Relaxed point defects in BaZrN2 (P4/nmm)

Each is one defect in a periodic cell, named by the atoms that it adds and removes. Nearby atoms may have rearranged, and its site needn't be the most stable one. Unless it was free, the lattice is the bulk crystal's, which may come from another functional.

One N vacancy (Ba16N31Zr16), relaxed in r2SCAN:
63
Lattice="-8.3398 -8.3398 0 8.3398 -8.3398 0 0 8.3398 8.4042" pbc="T T T"
Ba -1.135 -13.46 1.245
Ba -5.12 -9.475 1.245
Ba -5.12 -5.12 1.245
Ba -1.135 -1.135 1.245
Ba -1.03 -9.369 1.278
Ba 3.115 -9.369 1.278
Ba -1.03 -5.225 1.278
Ba 3.115 -5.225 1.278
N -3.127 -11.467 1.48
N 1.042 -11.48 1.477
N -3.141 -7.297 1.477
N 1.042 -7.297 1.477
N 5.226 -7.297 1.477
N -3.127 -3.127 1.48
N 1.042 -3.114 1.477
Zr 1.042 -11.476 3.469
Zr -3.136 -7.297 3.469
Zr 1.042 -7.297 3.467
Zr 5.221 -7.297 3.469
Zr -3.127 -3.127 3.483
Zr 1.042 -3.119 3.469
Zr 5.212 -3.127 3.483
Zr 1.042 1.042 3.618
N 1.042 -9.386 4.19
N -1.046 -7.297 4.19
N 3.131 -7.297 4.19
N -3.129 -5.212 4.205
N 1.042 -5.209 4.19
N 5.214 -5.212 4.205
N -5.212 -3.129 4.205
N -1.043 -3.126 4.205
N 3.128 -3.126 4.205
N 7.297 -3.129 4.205
N -3.126 -1.043 4.205
N 1.042 -1.026 4.219
N 5.211 -1.043 4.205
N -1.026 1.042 4.219
N 3.111 1.042 4.219
N 1.042 3.111 4.219
Zr -1.039 -9.378 4.928
Zr -5.207 -5.207 4.945
Zr -1.039 -5.216 4.928
Zr 3.124 -5.216 4.928
Zr -5.216 -1.039 4.928
Zr -1.048 -1.048 4.945
Zr 3.133 -1.048 4.945
Zr -1.048 3.133 4.945
N -1.023 -5.232 6.926
N 3.108 -5.232 6.926
N -1.054 -1.054 6.937
N 3.139 -1.054 6.937
N -5.232 -1.023 6.926
N 7.317 -1.023 6.926
N -1.054 3.139 6.937
N 3.139 3.139 6.937
Ba 1.042 -7.297 7.093
Ba -3.127 -3.127 7.096
Ba 1.042 -3.127 7.125
Ba 5.212 -3.127 7.096
Ba -3.127 1.042 7.125
Ba 5.212 1.042 7.125
Ba 1.042 5.212 7.125
Ba 1.042 1.042 7.159
